Relaxed structures from a DFT study of these cases, among others:
- a bilayer of H-MoSTe (Te-Mo-S from the bottom) on MoSe2 in AbA BaB stacking; sites lettered from the bottom, anions in capitals, strained to a common lattice
- a bilayer of H-MoSTe (Te-Mo-S from the bottom) on MoSe2 in AbA CbC stacking; sites lettered from the bottom, anions in capitals, strained to a common lattice
- a bilayer of H-MoSTe (Te-Mo-S from the bottom) on MoSe2 midway between AbA BaB and AbA CbC stacking; sites lettered from the bottom, anions in capitals, strained to a common lattice
- a bilayer of H-MoSTe (Te-Mo-S from the bottom) on MoSe2 in AbA AcA stacking; sites lettered from the bottom, anions in capitals, strained to a common lattice
- a bilayer of H-MoSTe (Te-Mo-S from the bottom) on MoSe2 sliding from AbA BaB to AbA CbC stacking; sites lettered from the bottom, anions in capitals, strained to a common lattice
- a bilayer of H-MoSTe (Te-Mo-S from the bottom) on MoSe2 with its upper layer shifted 1/6 of the cell's long diagonal from AbA AcA stacking; sites lettered from the bottom, anions in capitals, strained to a common lattice
- a bilayer of H-MoSTe (Te-Mo-S from the bottom) on MoSe2 with its upper layer shifted 5/12 of the cell's long diagonal from AbA AcA stacking; sites lettered from the bottom, anions in capitals, strained to a common lattice
- a bilayer of H-MoSTe (Te-Mo-S from the bottom) on MoSe2 with its upper layer shifted 7/12 of the cell's long diagonal from AbA AcA stacking; sites lettered from the bottom, anions in capitals, strained to a common lattice

They can include metastable forms, forms that only their symmetry keeps from distorting, and reference structures, such as a clean host or a free molecule. Many lattices were held, and may come from another functional.

A free-standing sheet (1 Mo, 1 S and 1 Te atoms), relaxed in r2SCAN+rVV10 with the lattice free:
3
Lattice="2.9009 -1.6749 0 2.9009 1.6749 0 0 0 18" pbc="T T F"
S 0 0 7.319
Mo 1.934 0 8.79
Te 0 0 10.681

A free-standing sheet (1 Mo, 1 S and 1 Te atoms), relaxed in r2SCAN+rVV10:
3
Lattice="2.9212 -1.6749 0 2.9212 1.6749 0 0 0 18" pbc="T T F"
S 0.001 0 7.323
Mo 1.946 0 8.791
Te 0.001 0 10.677

A free-standing sheet (1 Mo and 2 Se atoms), relaxed in r2SCAN+rVV10:
3
Lattice="2.8797 -1.6626 0 2.8797 1.6626 0 0 0 18" pbc="T T F"
Se 0 0 7.347
Mo 1.92 0 9
Se 0 0 10.653

A free-standing sheet (1 Mo, 1 S and 1 Te atoms), relaxed in r2SCAN+rVV10:
3
Lattice="2.8797 -1.6626 0 2.8797 1.6626 0 0 0 18" pbc="T T F"
S 0 0 7.31
Mo 1.92 0 8.79
Te 0 0 10.691

A free-standing sheet (2 Mo, 1 S, 2 Se and 1 Te atoms), relaxed in r2SCAN+rVV10:
6
Lattice="2.8797 -1.6626 0 2.8797 1.6626 0 0 0 24" pbc="T T F"
Se 0 0 6.646
Mo 1.92 0 8.299
Se 0 0 9.953
Te 0 0 13.971
Mo 3.84 0 15.874
S 0 0 17.353

A free-standing sheet (2 Mo, 1 S, 2 Se and 1 Te atoms), relaxed in r2SCAN+rVV10 with the layers' lateral shift held:
6
Lattice="2.8797 -1.6626 0 2.8797 1.6626 0 0 0 24" pbc="T T F"
Se 0.003 0 6.767
Mo 1.92 0 8.42
Se 5.757 0 10.074
Te 0.963 0 13.85
Mo 4.799 0 15.754
S 0.957 0 17.233

A free-standing sheet (2 Mo, 1 S, 2 Se and 1 Te atoms), relaxed in r2SCAN+rVV10:
6
Lattice="2.8797 -1.6626 0 2.8797 1.6626 0 0 0 24" pbc="T T F"
Se 0 0 6.942
Mo 1.92 0 8.594
Se 0 0 10.249
Te 1.92 0 13.675
Mo 0 0 15.579
S 1.92 0 17.058

A free-standing sheet (2 Mo, 1 S, 2 Se and 1 Te atoms), relaxed in r2SCAN+rVV10 with the layers' lateral shift held:
6
Lattice="2.8797 -1.6626 0 2.8797 1.6626 0 0 0 24" pbc="T T F"
Se 5.757 0 6.905
Mo 1.92 0 8.558
Se 0.002 0 10.213
Te 2.398 0 13.712
Mo 0.48 0 15.616
S 2.401 0 17.095

A free-standing sheet (2 Mo, 1 S, 2 Se and 1 Te atoms), relaxed in r2SCAN+rVV10 with the layers' lateral shift held:
6
Lattice="2.8797 -1.6626 0 2.8797 1.6626 0 0 0 24" pbc="T T F"
Se 5.758 0 6.854
Mo 1.92 0 8.507
Se 0.001 0 10.161
Te 2.879 0 13.763
Mo 0.96 0 15.666
S 2.881 0 17.146

A free-standing sheet (2 Mo, 1 S, 2 Se and 1 Te atoms), relaxed in r2SCAN+rVV10 with the layers' lateral shift held:
6
Lattice="2.8797 -1.6626 0 2.8797 1.6626 0 0 0 24" pbc="T T F"
Se 0 0 6.843
Mo 1.92 0 8.496
Se 0 0 10.15
Te 3.36 0 13.774
Mo 1.44 0 15.677
S 3.359 0 17.157

A free-standing sheet (2 Mo, 1 S, 2 Se and 1 Te atoms), relaxed in r2SCAN+rVV10:
6
Lattice="2.8797 -1.6626 0 2.8797 1.6626 0 0 0 24" pbc="T T F"
Se 0 0 6.853
Mo 1.92 0 8.506
Se 0 0 10.159
Te 3.84 0 13.765
Mo 1.92 0 15.667
S 3.84 0 17.147

A free-standing sheet (2 Mo, 1 S, 2 Se and 1 Te atoms), relaxed in r2SCAN+rVV10 with the layers' lateral shift held:
6
Lattice="2.8797 -1.6626 0 2.8797 1.6626 0 0 0 24" pbc="T T F"
Se 5.758 0 6.744
Mo 1.92 0 8.397
Se 0.002 0 10.051
Te 4.797 0 13.873
Mo 2.88 0 15.776
S 4.802 0 17.256

A free-standing sheet (1 Mo, 1 S and 1 Te atoms), relaxed in rev-vdW-DF2 with the lattice free:
3
Lattice="2.8943 -1.671 0 2.8943 1.671 0 0 0 18" pbc="T T F"
S 0 0 7.306
Mo 1.93 0 8.788
Te 0 0 10.697

A free-standing sheet (1 Mo, 1 S and 1 Te atoms), relaxed in rev-vdW-DF2:
3
Lattice="2.9145 -1.671 0 2.9145 1.671 0 0 0 18" pbc="T T F"
S 0.001 0 7.309
Mo 1.941 0 8.787
Te 0.001 0 10.691

A free-standing sheet (1 Mo and 2 Se atoms), relaxed in rev-vdW-DF2:
3
Lattice="2.8729 -1.6587 0 2.8729 1.6587 0 0 0 18" pbc="T T F"
Se 0 0 7.33
Mo 1.915 0 9
Se 0 0 10.67

A free-standing sheet (1 Mo, 1 S and 1 Te atoms), relaxed in rev-vdW-DF2:
3
Lattice="2.8729 -1.6587 0 2.8729 1.6587 0 0 0 18" pbc="T T F"
S 0 0 7.296
Mo 1.915 0 8.786
Te 0 0 10.705

A free-standing sheet (2 Mo, 1 S, 2 Se and 1 Te atoms), relaxed in rev-vdW-DF2:
6
Lattice="2.8729 -1.6587 0 2.8729 1.6587 0 0 0 24" pbc="T T F"
Se 0 0 6.662
Mo 1.915 0 8.332
Se 0 0 10.004
Te 0 0 13.926
Mo 3.831 0 15.848
S 0 0 17.338

A free-standing sheet (2 Mo, 1 S, 2 Se and 1 Te atoms), relaxed in rev-vdW-DF2 with the layers' lateral shift held:
6
Lattice="2.8729 -1.6587 0 2.8729 1.6587 0 0 0 24" pbc="T T F"
Se 0.003 0 6.78
Mo 1.915 0 8.45
Se 5.743 0 10.123
Te 0.961 0 13.807
Mo 4.788 0 15.73
S 0.955 0 17.219

A free-standing sheet (2 Mo, 1 S, 2 Se and 1 Te atoms), relaxed in rev-vdW-DF2:
6
Lattice="2.8729 -1.6587 0 2.8729 1.6587 0 0 0 24" pbc="T T F"
Se 0 0 6.968
Mo 1.915 0 8.637
Se 0 0 10.311
Te 1.915 0 13.619
Mo 0 0 15.542
S 1.915 0 17.032

A free-standing sheet (2 Mo, 1 S, 2 Se and 1 Te atoms), relaxed in rev-vdW-DF2 with the layers' lateral shift held:
6
Lattice="2.8729 -1.6587 0 2.8729 1.6587 0 0 0 24" pbc="T T F"
Se 5.744 0 6.926
Mo 1.916 0 8.596
Se 0.002 0 10.269
Te 2.392 0 13.661
Mo 0.479 0 15.584
S 2.396 0 17.074

A free-standing sheet (2 Mo, 1 S, 2 Se and 1 Te atoms), relaxed in rev-vdW-DF2 with the layers' lateral shift held:
6
Lattice="2.8729 -1.6587 0 2.8729 1.6587 0 0 0 24" pbc="T T F"
Se 5.744 0 6.87
Mo 1.916 0 8.54
Se 0.001 0 10.213
Te 2.872 0 13.718
Mo 0.958 0 15.64
S 2.874 0 17.13

A free-standing sheet (2 Mo, 1 S, 2 Se and 1 Te atoms), relaxed in rev-vdW-DF2 with the layers' lateral shift held:
6
Lattice="2.8729 -1.6587 0 2.8729 1.6587 0 0 0 24" pbc="T T F"
Se 0 0 6.857
Mo 1.915 0 8.527
Se 0 0 10.199
Te 3.352 0 13.731
Mo 1.436 0 15.653
S 3.352 0 17.143

A free-standing sheet (2 Mo, 1 S, 2 Se and 1 Te atoms), relaxed in rev-vdW-DF2:
6
Lattice="2.8729 -1.6587 0 2.8729 1.6587 0 0 0 24" pbc="T T F"
Se 0 0 6.868
Mo 1.915 0 8.538
Se 0 0 10.21
Te 3.831 0 13.72
Mo 1.915 0 15.641
S 3.831 0 17.132

A free-standing sheet (2 Mo, 1 S, 2 Se and 1 Te atoms), relaxed in rev-vdW-DF2 with the layers' lateral shift held:
6
Lattice="2.8729 -1.6587 0 2.8729 1.6587 0 0 0 24" pbc="T T F"
Se 5.744 0 6.754
Mo 1.915 0 8.424
Se 0.002 0 10.097
Te 4.786 0 13.834
Mo 2.873 0 15.756
S 4.79 0 17.246

A free-standing sheet (1 Mo, 1 S and 1 Te atoms), relaxed in optB86b-vdW with the lattice free:
3
Lattice="2.8914 -1.6693 0 2.8914 1.6693 0 0 0 18" pbc="T T F"
S 0 0 7.305
Mo 1.928 0 8.788
Te 0 0 10.697

A free-standing sheet (1 Mo, 1 S and 1 Te atoms), relaxed in optB86b-vdW:
3
Lattice="2.9116 -1.6693 0 2.9116 1.6693 0 0 0 18" pbc="T T F"
S 0.001 0 7.308
Mo 1.939 0 8.787
Te 0.001 0 10.691

A free-standing sheet (1 Mo and 2 Se atoms), relaxed in optB86b-vdW:
3
Lattice="2.8703 -1.6572 0 2.8703 1.6572 0 0 0 18" pbc="T T F"
Se 0 0 7.329
Mo 1.914 0 9
Se 0 0 10.671

A free-standing sheet (1 Mo, 1 S and 1 Te atoms), relaxed in optB86b-vdW:
3
Lattice="2.8703 -1.6572 0 2.8703 1.6572 0 0 0 18" pbc="T T F"
S 0 0 7.295
Mo 1.914 0 8.786
Te 0 0 10.706

A free-standing sheet (2 Mo, 1 S, 2 Se and 1 Te atoms), relaxed in optB86b-vdW:
6
Lattice="2.8703 -1.6572 0 2.8703 1.6572 0 0 0 24" pbc="T T F"
Se 0 0 6.658
Mo 1.914 0 8.329
Se 0 0 10.002
Te 0 0 13.928
Mo 3.827 0 15.851
S 0 0 17.342

A free-standing sheet (2 Mo, 1 S, 2 Se and 1 Te atoms), relaxed in optB86b-vdW with the layers' lateral shift held:
6
Lattice="2.8703 -1.6572 0 2.8703 1.6572 0 0 0 24" pbc="T T F"
Se 0.003 0 6.775
Mo 1.913 0 8.446
Se 5.738 0 10.119
Te 0.96 0 13.811
Mo 4.784 0 15.734
S 0.954 0 17.225

A free-standing sheet (2 Mo, 1 S, 2 Se and 1 Te atoms), relaxed in optB86b-vdW:
6
Lattice="2.8703 -1.6572 0 2.8703 1.6572 0 0 0 24" pbc="T T F"
Se 0 0 6.963
Mo 1.914 0 8.633
Se 0 0 10.307
Te 1.914 0 13.623
Mo 0 0 15.546
S 1.914 0 17.037

A free-standing sheet (2 Mo, 1 S, 2 Se and 1 Te atoms), relaxed in optB86b-vdW with the layers' lateral shift held:
6
Lattice="2.8703 -1.6572 0 2.8703 1.6572 0 0 0 24" pbc="T T F"
Se 5.738 0 6.921
Mo 1.914 0 8.591
Se 0.002 0 10.265
Te 2.39 0 13.665
Mo 0.478 0 15.588
S 2.394 0 17.079

A free-standing sheet (2 Mo, 1 S, 2 Se and 1 Te atoms), relaxed in optB86b-vdW with the layers' lateral shift held:
6
Lattice="2.8703 -1.6572 0 2.8703 1.6572 0 0 0 24" pbc="T T F"
Se 5.739 0 6.864
Mo 1.914 0 8.535
Se 0.001 0 10.208
Te 2.87 0 13.722
Mo 0.957 0 15.645
S 2.871 0 17.136

A free-standing sheet (2 Mo, 1 S, 2 Se and 1 Te atoms), relaxed in optB86b-vdW with the layers' lateral shift held:
6
Lattice="2.8703 -1.6572 0 2.8703 1.6572 0 0 0 24" pbc="T T F"
Se 0 0 6.851
Mo 1.914 0 8.522
Se 0 0 10.194
Te 3.349 0 13.736
Mo 1.435 0 15.658
S 3.349 0 17.149

A free-standing sheet (2 Mo, 1 S, 2 Se and 1 Te atoms), relaxed in optB86b-vdW:
6
Lattice="2.8703 -1.6572 0 2.8703 1.6572 0 0 0 24" pbc="T T F"
Se 0 0 6.861
Mo 1.914 0 8.533
Se 0 0 10.205
Te 3.827 0 13.725
Mo 1.914 0 15.647
S 3.827 0 17.138

A free-standing sheet (2 Mo, 1 S, 2 Se and 1 Te atoms), relaxed in optB86b-vdW with the layers' lateral shift held:
6
Lattice="2.8703 -1.6572 0 2.8703 1.6572 0 0 0 24" pbc="T T F"
Se 5.739 0 6.748
Mo 1.914 0 8.419
Se 0.002 0 10.092
Te 4.782 0 13.838
Mo 2.871 0 15.761
S 4.786 0 17.252

A free-standing sheet (1 Mo, 1 S and 1 Te atoms), relaxed in LDA with the lattice free:
3
Lattice="2.8509 -1.646 0 2.8509 1.646 0 0 0 18" pbc="T T F"
S 0 0 7.321
Mo 1.901 0 8.787
Te 0 0 10.682

A free-standing sheet (1 Mo, 1 S and 1 Te atoms), relaxed in LDA:
3
Lattice="2.8709 -1.646 0 2.8709 1.646 0 0 0 18" pbc="T T F"
S 0.001 0 7.324
Mo 1.912 0 8.786
Te 0.001 0 10.676

A free-standing sheet (1 Mo and 2 Se atoms), relaxed in LDA:
3
Lattice="2.8299 -1.6338 0 2.8299 1.6338 0 0 0 18" pbc="T T F"
Se 0 0 7.347
Mo 1.887 0 9
Se 0 0 10.653

A free-standing sheet (1 Mo, 1 S and 1 Te atoms), relaxed in LDA:
3
Lattice="2.8299 -1.6338 0 2.8299 1.6338 0 0 0 18" pbc="T T F"
S 0 0 7.31
Mo 1.887 0 8.785
Te 0 0 10.69

A free-standing sheet (2 Mo, 1 S, 2 Se and 1 Te atoms), relaxed in LDA:
6
Lattice="2.8299 -1.6338 0 2.8299 1.6338 0 0 0 24" pbc="T T F"
Se 0 0 6.693
Mo 1.887 0 8.347
Se 0 0 10.002
Te 0 0 13.924
Mo 3.773 0 15.832
S 0 0 17.306

A free-standing sheet (2 Mo, 1 S, 2 Se and 1 Te atoms), relaxed in LDA with the layers' lateral shift held:
6
Lattice="2.8299 -1.6338 0 2.8299 1.6338 0 0 0 24" pbc="T T F"
Se 0.002 0 6.83
Mo 1.886 0 8.483
Se 5.658 0 10.139
Te 0.946 0 13.787
Mo 4.716 0 15.696
S 0.941 0 17.17

A free-standing sheet (2 Mo, 1 S, 2 Se and 1 Te atoms), relaxed in LDA:
6
Lattice="2.8299 -1.6338 0 2.8299 1.6338 0 0 0 24" pbc="T T F"
Se 0 0 7.057
Mo 1.887 0 8.71
Se 0 0 10.368
Te 1.887 0 13.559
Mo 0 0 15.468
S 1.887 0 16.943

A free-standing sheet (2 Mo, 1 S, 2 Se and 1 Te atoms), relaxed in LDA with the layers' lateral shift held:
6
Lattice="2.8299 -1.6338 0 2.8299 1.6338 0 0 0 24" pbc="T T F"
Se 5.657 0 7.009
Mo 1.887 0 8.662
Se 0.002 0 10.319
Te 2.356 0 13.608
Mo 0.472 0 15.517
S 2.361 0 16.991

A free-standing sheet (2 Mo, 1 S, 2 Se and 1 Te atoms), relaxed in LDA with the layers' lateral shift held:
6
Lattice="2.8299 -1.6338 0 2.8299 1.6338 0 0 0 24" pbc="T T F"
Se 5.658 0 6.936
Mo 1.887 0 8.589
Se 0.002 0 10.245
Te 2.829 0 13.682
Mo 0.943 0 15.59
S 2.831 0 17.064

A free-standing sheet (2 Mo, 1 S, 2 Se and 1 Te atoms), relaxed in LDA with the layers' lateral shift held:
6
Lattice="2.8299 -1.6338 0 2.8299 1.6338 0 0 0 24" pbc="T T F"
Se 0 0 6.906
Mo 1.887 0 8.56
Se 0 0 10.215
Te 3.302 0 13.711
Mo 1.415 0 15.619
S 3.302 0 17.094

A free-standing sheet (2 Mo, 1 S, 2 Se and 1 Te atoms), relaxed in LDA:
6
Lattice="2.8299 -1.6338 0 2.8299 1.6338 0 0 0 24" pbc="T T F"
Se 0 0 6.916
Mo 1.887 0 8.57
Se 0 0 10.225
Te 3.773 0 13.702
Mo 1.887 0 15.609
S 3.773 0 17.084

A free-standing sheet (2 Mo, 1 S, 2 Se and 1 Te atoms), relaxed in LDA with the layers' lateral shift held:
6
Lattice="2.8299 -1.6338 0 2.8299 1.6338 0 0 0 24" pbc="T T F"
Se 5.659 0 6.794
Mo 1.887 0 8.448
Se 0.001 0 10.103
Te 4.715 0 13.823
Mo 2.83 0 15.731
S 4.718 0 17.205

A free-standing sheet (2 Mo, 1 S, 2 Se and 1 Te atoms), relaxed in r2SCAN+rVV10 with the layers' lateral shift held:
6
Lattice="2.8797 -1.6626 0 2.8797 1.6626 0 0 0 24" pbc="T T F"
Se 2.879 1.66 6.815
Mo 1.92 0 8.468
Se 2.88 -1.66 10.122
Te 2.879 0.412 13.802
Mo 0.96 0.416 15.706
S 2.88 0.419 17.185
